Relaxed surfaces of TaNi6Te2 (I4mm)

Miller indices refer to the conventional cell with roughly a = 3.7 Å, c = 19.7 Å. A slab's termination, or an adsorbate's site, needn't be the most stable one. Unless it was free, the lattice is the bulk crystal's, which may come from another functional.

A (001) slab (12 Ni, 2 Ta and 4 Te atoms), relaxed in r2SCAN with the first 7 atoms held:
18
Lattice="3.6968 0 0 0 3.6968 0 0 0 31.8386" pbc="T T F"
Ni 1.848 0 12.684
Ni 0 1.848 12.684
Te 0 0 14.536
Ni 1.848 1.848 14.647
Te 1.848 1.848 17.191
Ni 1.848 0 18.896
Ni 0 1.848 18.896
Te 0 0 7.48
Ni 1.848 0 9.181
Ni 0 1.848 9.181
Ni 0 0 10.92
Ta 1.848 1.848 10.947
Ta 0 0 20.692
Ni 1.848 1.848 20.66
Ni 1.848 0 22.416
Ni 0 1.848 22.416
Ni 0 0 24.183
Te 1.848 1.848 24.417

A (114) slab (60 Ni, 10 Ta and 20 Te atoms), relaxed in r2SCAN with the first 36 atoms held:
90
Lattice="5.228 0 0 0 22.1108 0 0 0 26.4163" pbc="T T F"
Te 0 1.932 11.781
Ni 2.614 2.03 11.833
Te 2.614 12.987 11.781
Ni 0 13.085 11.833
Ni 1.307 10.737 12.057
Ni 3.921 10.737 12.057
Ni 1.307 21.792 12.057
Ni 3.921 21.792 12.057
Ni 0 8.566 12.375
Ta 2.614 8.58 12.382
Ta 0 19.635 12.382
Ni 2.614 19.621 12.375
Ni 1.307 6.391 12.691
Ni 3.921 6.391 12.691
Ni 1.307 17.447 12.691
Ni 3.921 17.447 12.691
Te 2.614 4.271 13.036
Te 0 15.326 13.036
Te 2.614 0.696 14.084
Ni 0 0.794 14.137
Te 0 11.751 14.084
Ni 2.614 11.849 14.137
Ni 1.307 9.501 14.36
Ni 3.921 9.501 14.36
Ni 1.307 20.556 14.36
Ni 3.921 20.556 14.36
Ta 0 7.343 14.685
Ni 2.614 7.33 14.678
Ni 0 18.385 14.678
Ta 2.614 18.399 14.685
Ni 1.307 5.155 14.994
Ni 3.921 5.155 14.994
Ni 1.307 16.211 14.994
Ni 3.921 16.211 14.994
Te 0 3.035 15.34
Te 2.614 14.09 15.34
Ni 1.252 1.999 7.61
Ni 3.976 1.999 7.61
Ni 2.614 22.075 7.84
Ni 0 11.025 7.916
Ta 0 22.059 7.942
Ta 2.614 11.108 7.952
Te 0 13.48 8.042
Ni 1.305 9.028 8.075
Ni 3.923 9.028 8.075
Ni 1.346 20.003 8.084
Ni 3.882 20.003 8.084
Te 2.614 6.945 8.227
Ni 2.614 13.455 8.345
Te 0 17.952 8.269
Te 2.614 3.211 9.312
Ni 0 3.308 9.491
Ni 1.303 0.94 9.828
Ni 3.925 0.94 9.828
Ni 1.292 11.992 9.88
Ni 3.936 11.992 9.88
Ta 2.614 20.884 10.035
Ta 0 9.808 10.055
Ni 2.614 9.804 10.117
Ni 0 20.842 10.14
Ni 1.325 7.648 10.357
Ni 3.903 7.648 10.357
Ni 1.3 18.704 10.378
Ni 3.928 18.704 10.378
Te 0 5.537 10.69
Te 2.614 16.589 10.719
Te 2.614 10.464 16.474
Ni 0 10.823 16.471
Te 0 21.53 16.461
Ni 2.614 21.877 16.485
Ni 1.269 8.327 16.638
Ni 3.959 8.327 16.638
Ni 1.349 19.376 16.619
Ni 3.879 19.376 16.619
Ni 0 6.053 16.898
Ni 2.614 17.086 16.872
Ta 2.614 6.099 16.957
Ta 0 17.16 16.987
Ni 1.26 14.978 17.194
Ni 3.968 14.978 17.194
Ni 1.293 3.906 17.267
Ni 3.935 3.906 17.267
Te 2.614 1.905 17.914
Te 0 12.963 17.901
Ni 0 18.855 18.641
Ni 2.614 7.752 18.756
Te 2.614 18.573 18.826
Te 0 7.815 18.917
Ni 1.344 5.642 18.953
Ni 3.884 5.642 18.953

A (312) slab (54 Ni, 9 Ta and 18 Te atoms), relaxed in r2SCAN with the first 30 atoms held:
81
Lattice="10.0858 0 0 -2.71 11.3717 0 0 0 25.3462" pbc="T T F"
Ni 1.345 0.921 10.932
Ni -0.01 6.607 10.932
Te 4.004 9.367 10.889
Ta 8.727 4.483 11.304
Ni 7.357 10.165 11.302
Ni 7.345 2.351 11.672
Ni 2.225 5.337 11.746
Ni 5.99 8.037 11.672
Te 0.763 10.998 11.733
Te 4.682 5.923 12.049
Ni 0.667 3.163 12.093
Ni -0.688 8.849 12.093
Ta 9.404 1.039 12.465
Ni 8.034 6.722 12.463
Ni 6.667 4.593 12.833
Ni 5.312 10.279 12.833
Ni 2.902 1.893 12.907
Te 1.44 7.554 12.894
Te 5.359 2.479 13.21
Ni -0.01 5.405 13.253
Ni -1.365 11.091 13.253
Ni 8.712 3.278 13.624
Ta 7.372 8.967 13.626
Ni 7.345 1.149 13.994
Ni 5.99 6.835 13.994
Te 2.118 4.11 14.055
Ni 0.87 9.821 14.068
Ni 0.667 1.962 14.414
Ni -0.688 7.648 14.414
Te 3.327 10.407 14.371
Ni 0.087 1.156 6.963
Te -0.343 11.261 7.415
Ta -0.63 3.313 8.049
Ni -2.021 9.306 7.959
Te 5.768 5.099 8.142
Ni 8.121 1.331 8.203
Ni 6.888 7.27 8.211
Ni 1.367 2.116 8.744
Ni -0.126 7.965 8.758
Ni 8.729 5.61 9.056
Te 1.854 6.574 9.069
Ta 7.307 11.355 9.058
Ni 7.371 3.547 9.316
Ni 6.021 9.259 9.341
Ni 3.571 0.857 9.453
Te 6.025 1.416 9.512
Ni 0.731 4.386 9.786
Ni 3.889 5.261 9.803
Ni -0.612 10.114 9.838
Ni 9.38 2.256 10.22
Ta 8.039 7.962 10.16
Ni 7.969 0.114 10.52
Te 2.851 3.066 10.493
Ni 6.652 5.796 10.466
Ni 1.559 8.722 10.568
Ni 6.684 11.203 14.732
Ta 8.047 5.476 14.772
Ni 6.589 3.384 15.167
Ni 5.297 9.071 15.162
Te 2.829 0.725 15.333
Ni 1.542 6.42 15.279
Ni 0.067 4.222 15.538
Ni -1.32 9.94 15.597
Te 4.064 6.966 15.803
Ni 7.37 7.734 15.773
Ta 8.681 2.067 15.915
Ni 2.405 3.021 16.338
Ni 1.84 10.538 16.33
Ni 4.681 11.292 16.269
Ni 6.128 5.647 16.366
Ni 0.656 0.836 16.649
Ni -0.877 6.329 16.668
Te 0.543 8.402 16.674
Ni 8.07 4.2 16.973
Ta 6.701 10.103 16.967
Te 4.794 3.662 17.086
Ni 6.564 1.985 17.202
Ni 5.804 7.934 17.439
Ni -1.792 8.481 17.716
Te 0.351 3.158 17.877
Te 3.256 11.218 18.27

A (310) slab (54 Ni, 9 Ta and 18 Te atoms), relaxed in r2SCAN with the first 36 atoms held:
81
Lattice="11.3602 0 0 5.3454 10.0241 0 0 0 24.8367" pbc="T T F"
Ni 8.325 1.587 10.373
Ni 11.351 3.403 10.373
Ni 5.318 6.599 10.373
Ni 8.344 8.415 10.373
Ta 10.755 1 10.957
Ni 2.577 2.909 10.957
Te 4.758 4.218 10.957
Ni 7.735 6.004 10.957
Te 10.834 7.864 10.957
Ni 1.795 0.396 11.542
Ni 7.122 3.592 11.542
Ni 10.148 5.408 11.542
Ni 15.475 8.604 11.542
Te 6.562 1.211 12.126
Ni 9.539 2.997 12.126
Te 12.639 4.857 12.126
Ta 6.545 8.017 12.126
Ni 9.727 9.926 12.126
Ni 8.927 0.585 12.711
Ni 11.953 2.4 12.711
Ni 5.919 5.597 12.711
Ni 8.945 7.412 12.711
Te 3.083 1.85 13.295
Ta 8.349 5.01 13.295
Ni 11.531 6.919 13.295
Te 13.712 8.228 13.295
Ni 16.689 10.014 13.295
Ni 7.724 2.59 13.88
Ni 10.75 4.405 13.88
Ni 4.716 7.602 13.88
Ni 7.742 9.417 13.88
Ta 10.154 2.003 14.464
Ni 13.336 3.912 14.464
Te 4.156 5.221 14.464
Ni 7.133 7.007 14.464
Te 10.233 8.867 14.464
Te 9.266 7.554 6.948
Te 6.006 4.007 6.953
Ni 8.305 5.094 7.593
Ta 5.404 9.984 7.713
Ni 7.896 2.701 8.042
Ni 10.589 4.427 8.13
Ni 4.784 7.713 8.155
Ni 7.742 9.381 8.16
Te 7.258 0.331 8.322
Te 12.991 3.794 8.351
Ni 10.207 1.95 8.676
Ni 4.165 3.355 8.738
Ta 7.07 6.994 8.659
Ni 10.444 9.013 8.703
Ni 1.257 1.407 9.207
Ni 14.849 9.625 9.181
Ni 6.521 4.594 9.282
Ni 9.598 6.469 9.251
Te 3.763 0.919 9.623
Ni 12.11 5.825 9.727
Te 14.257 7.201 9.667
Ta 8.955 4.019 9.809
Ni 5.931 9.029 9.862
Ni 1.261 1.428 15.028
Ni 6.512 4.596 15.079
Ni 9.592 6.449 15.062
Ni 14.798 9.604 15.058
Ni 12.448 8.074 15.421
Ni 8.945 3.992 15.46
Ni 3.874 0.947 15.566
Ta 5.895 9.007 15.574
Te 6.031 2.282 15.941
Te 11.951 5.643 15.957
Ni 8.374 8.501 16.122
Ni 11.225 3.25 16.173
Ni 5.353 6.603 16.201
Ni 8.47 1.711 16.257
Ni 10.788 0.914 16.691
Ta 7.71 6.135 16.704
Ni 15.571 8.399 17.193
Ni 7.59 3.81 17.305
Ni 9.82 5.068 17.264
Te 13.417 9.496 17.268
Te 2.092 0.631 17.394
Ni 6.539 8.104 17.711

A (103) slab (48 Ni, 8 Ta and 16 Te atoms), relaxed in r2SCAN with the first 24 atoms held:
72
Lattice="7.3935 0 0 -1.8484 11.2089 0 0 0 27.7508" pbc="T T F"
Te 0 1.774 12.158
Te 3.697 1.774 12.158
Ta 1.848 5.719 12.277
Ta 5.545 5.719 12.277
Te 0 9.761 12.451
Te 3.697 9.761 12.451
Ni 1.848 3.256 13.002
Ni 5.545 3.256 13.002
Ni 0 7.237 13.141
Ni 3.697 7.237 13.141
Ni 0 4.791 13.875
Ni 3.697 4.791 13.875
Ni 1.848 8.944 14.112
Ni 5.545 8.944 14.112
Ni 0 2.341 14.608
Ni 3.697 2.341 14.608
Ni 1.848 6.323 14.747
Ni 5.545 6.323 14.747
Te 1.848 11.154 15.371
Te 5.545 11.154 15.371
Ta 1.848 3.89 15.489
Ta 5.545 3.89 15.489
Te 0 7.933 15.664
Te 3.697 7.933 15.664
Te -0.007 11.031 7.339
Ni -0.005 8.479 7.723
Ni 0.002 6.095 8.29
Ni 3.694 6.044 8.4
Ni 1.789 9.944 8.66
Ni 5.601 9.945 8.665
Te 0.04 3.643 8.822
Te 3.64 3.583 8.843
Te 5.542 0.271 9.002
Ni 0.594 1.198 9.143
Ta 1.842 7.547 9.094
Ta 5.552 7.538 9.099
Ni 3.076 1.169 9.156
Ni 5.548 5.031 9.801
Ni 1.842 5.087 9.811
Ni 3.696 9.052 9.991
Ni -0.001 9.053 10.089
Ni -0.004 6.597 10.731
Ni 3.7 6.602 10.73
Ni 1.927 10.82 10.947
Ni 5.468 10.83 10.942
Ni 0 4.169 11.365
Ni 3.694 4.167 11.362
Ni 1.864 8.148 11.562
Ni 5.53 8.148 11.564
Ni 1.833 1.417 16.2
Ni 5.561 1.417 16.2
Ni 0.005 5.433 16.37
Ni 3.692 5.436 16.361
Ni 0 2.952 17.015
Ni 3.697 2.978 17.009
Ni 5.539 7.114 17.448
Ni 1.86 7.151 17.532
Ni 3.698 0.567 17.681
Ni -0.001 0.496 17.755
Ni 1.858 4.488 17.94
Ni 5.535 4.484 17.938
Ta 1.836 2.028 18.667
Ta 5.557 2.028 18.669
Te 5.543 9.278 18.842
Ni 0.087 10.722 18.797
Ni 3.611 10.727 18.806
Te -0.003 6.015 18.936
Te 3.7 5.927 18.958
Ni 0.001 3.53 19.341
Te 1.85 9.166 19.4
Ni 3.695 3.435 19.455
Ni 3.696 0.989 19.959

A (105) slab (48 Ni, 8 Ta and 16 Te atoms), relaxed in r2SCAN with the first 26 atoms held:
72
Lattice="7.3935 0 0 -1.8484 13.4277 0 0 0 25.6273" pbc="T T F"
Ni 1.848 5.787 11.345
Ni 5.545 5.787 11.345
Ni 1.848 8.483 11.355
Ni 5.545 8.483 11.355
Ta 1.848 3.247 11.483
Ta 5.545 3.247 11.483
Ni 1.848 0.682 11.598
Ni 5.545 0.682 11.598
Te 0 7.131 12.62
Te 3.697 7.131 12.62
Ni 0 4.515 12.686
Ni 3.697 4.515 12.686
Ni 0 1.964 12.814
Ni 3.697 1.964 12.814
Ni 1.848 12.838 12.939
Ni 5.545 12.838 12.939
Te 1.848 10.329 13.106
Te 5.545 10.329 13.106
Ni 1.848 3.242 14.027
Ni 5.545 3.242 14.027
Ni 1.848 5.939 14.037
Ni 5.545 5.939 14.037
Ta 1.848 0.703 14.165
Ta 5.545 0.703 14.165
Ni 0 11.566 14.28
Ni 3.697 11.566 14.28
Te 0.001 2.105 7.674
Te 3.693 2.056 7.665
Ni -0.001 4.573 7.685
Ni 0.001 7.006 7.678
Ni 3.697 4.523 7.807
Te 0.003 9.555 7.835
Ta 1.829 5.785 8.823
Ta 5.565 5.787 8.82
Ni 1.848 3.223 8.931
Ni 5.545 3.218 8.93
Ni 1.803 8.211 8.913
Ni 5.595 8.213 8.91
Te 3.702 9.609 9.646
Ni -1.22 10.435 9.926
Ni 1.231 10.435 9.917
Ni 3.695 7.036 10.048
Ni 0.005 7.026 10.131
Ni 0.003 1.948 10.243
Ni 3.694 1.951 10.234
Ni -0.002 4.473 10.191
Ni 3.698 4.487 10.199
Te 1.803 12.823 10.423
Te 5.591 12.82 10.428
Ni 3.696 1.963 15.34
Ni 0 1.947 15.353
Te 0.026 4.59 15.41
Te 3.668 4.595 15.412
Ni 5.544 12.842 15.425
Ni 1.85 12.878 15.426
Ni 5.544 10.28 15.573
Ni 1.849 10.372 15.561
Te 5.543 7.783 15.972
Ni 5.543 3.177 16.646
Ni 0.088 9.115 16.635
Ni 3.602 9.111 16.633
Ni 1.856 0.664 16.684
Ni 5.539 0.667 16.682
Ni 1.851 3.157 16.66
Ta -0.016 11.573 16.835
Ta 3.713 11.571 16.836
Ni 5.545 12.944 17.824
Te 1.844 7.945 17.876
Ni 1.848 12.829 17.913
Te 3.701 1.937 17.993
Te -0.005 2.053 18.027
Ni 1.847 10.403 17.966

A (312) slab (54 Ni, 9 Ta and 18 Te atoms), relaxed in r2SCAN with the first 27 atoms held:
81
Lattice="10.0858 0 0 -2.71 11.3717 0 0 0 24.9759" pbc="T T F"
Ni 8.712 3.278 10.932
Ta 7.372 8.967 10.934
Ni 7.345 1.149 11.302
Ni 5.99 6.835 11.302
Te 2.118 4.11 11.363
Ni 0.87 9.821 11.376
Ni 0.667 1.962 11.722
Ni -0.688 7.648 11.722
Te 3.327 10.407 11.679
Ta 8.049 5.524 12.095
Ni 6.679 11.206 12.093
Te 2.795 0.666 12.523
Ni 6.667 3.391 12.463
Ni 1.547 6.378 12.537
Ni 5.312 9.077 12.463
Te 4.004 6.963 12.84
Ni -0.01 4.204 12.883
Ni -1.365 9.89 12.883
Ta 8.727 2.08 13.255
Ni 7.357 7.762 13.253
Ni 5.99 5.634 13.623
Ni 4.635 11.319 13.623
Ni 2.225 2.934 13.697
Te 0.763 8.594 13.684
Ni 0.667 0.76 14.044
Te 4.682 3.519 14.001
Ni -0.688 6.446 14.044
Te 0.983 4.486 7.133
Ni -0.59 2.478 7.572
Ni 8.632 0.285 7.742
Ta 8.103 7.868 7.71
Te 4.4 9.709 7.777
Ni 6.793 5.886 7.96
Ni 1.094 0.911 8.228
Ni -0.022 6.581 8.377
Ta 8.687 4.49 8.691
Ni 7.477 10.057 8.661
Te 0.465 11.05 8.689
Ni 7.453 2.349 8.924
Ni 6.001 8.088 8.929
Ni 2.228 5.37 9.14
Te 4.653 5.935 9.164
Ni -0.6 8.832 9.43
Ni 2.527 9.772 9.432
Ni 0.759 3.212 9.479
Ta 9.426 1.081 9.815
Ni 8.027 6.732 9.852
Ni 2.858 1.796 10.13
Ni 6.616 4.577 10.148
Te 1.501 7.564 10.143
Ni 5.326 10.291 10.093
Te 5.373 2.414 10.352
Ni -0.024 5.403 10.636
Ni -1.326 11.061 10.608
Ni 8.024 4.303 14.343
Ta 6.688 9.963 14.408
Ni 6.653 2.193 14.788
Ni 5.23 7.869 14.806
Te 1.482 5.274 14.993
Ni 0.194 10.86 15.086
Ni 0.012 3.045 15.184
Ni -1.33 8.683 15.158
Te 5.42 0.102 15.425
Ni 8.729 0.842 15.41
Ta 7.354 6.555 15.572
Ni 6.008 4.425 15.885
Ni 3.251 3.759 15.982
Ni 4.754 10.16 15.995
Ni 0.996 7.562 16.089
Te 1.894 1.658 16.225
Ni -0.679 5.236 16.246
Ni -2.212 10.87 16.35
Ta 8.042 3.27 16.607
Ni 6.697 8.71 16.598
Te 3.469 8.155 16.702
Ni 5.265 6.505 16.899
Ni 7.159 1.072 17.062
Ni -1.236 7.264 17.248
Ni 9.663 1.657 17.325
Te -0.331 9.527 17.384
Te 4.687 4.344 17.944

A (211) slab (42 Ni, 7 Ta and 14 Te atoms), relaxed in r2SCAN with the first 23 atoms held:
63
Lattice="8.2662 0 0 2.4799 9.7762 0 0 0 26.2871" pbc="T T F"
Ni 2.48 8.389 11.043
Te 6.613 6.543 11.2
Ni 2.48 2.199 11.568
Ta 6.613 0.423 11.719
Ni 4.96 8.459 11.867
Ni 9.093 6.502 12.033
Te 9.093 3.968 12.248
Ni 4.96 2.269 12.392
Ni 0.827 0.509 12.541
Ni 7.44 8.529 12.69
Te 3.306 6.683 12.847
Ni 7.44 2.339 13.216
Ta 3.306 0.563 13.366
Ni 9.919 8.599 13.514
Ni 5.786 6.642 13.68
Te 5.786 4.107 13.895
Ni 1.653 2.409 14.039
Ni 5.786 0.648 14.189
Ni 4.133 8.668 14.338
Te 8.266 6.823 14.494
Ni 4.133 2.479 14.863
Ta 8.266 0.703 15.014
Ni 6.613 8.738 15.161
Te 5.426 7.61 7.02
Ni 6.724 1.309 7.535
Ni 2.464 0.123 7.736
Ni 9.442 8.66 7.666
Ni 7.595 7.259 8.142
Ni 0.934 1.773 8.328
Ta 4.861 0.004 8.445
Te 7.444 3.469 8.594
Ni 3.433 8.174 8.662
Ni 3.29 1.915 9.054
Te 9.892 6.569 9.24
Ni 7.511 0.239 9.417
Ni 5.741 8.16 9.557
Ni 5.769 2.003 9.832
Ta 1.68 0.31 10.095
Ni 8.267 8.308 10.284
Te 4.116 3.794 10.442
Ni 4.052 6.342 10.387
Ni 8.245 2.168 10.732
Ni 4.169 0.378 10.935
Te 2.412 4.345 15.432
Ni 2.471 6.832 15.613
Ni 6.623 2.61 15.718
Ni 2.452 0.8 15.771
Ni 9.114 8.804 15.967
Te 4.996 6.955 16.343
Ni 0.86 2.642 16.501
Ta 4.974 0.864 16.653
Ni 3.34 8.955 16.906
Ni 7.533 6.809 17.022
Ni 3.313 2.747 17.083
Ni 7.52 0.989 17.375
Te 7.496 4.224 17.57
Ni 3.122 5.289 17.603
Ni 5.786 9.016 17.566
Ni 5.53 2.806 18.006
Te 9.913 7.325 18.048
Ta 1.945 1.111 18.116
Ni 8.065 8.988 18.215
Te 3.511 3.461 19.415
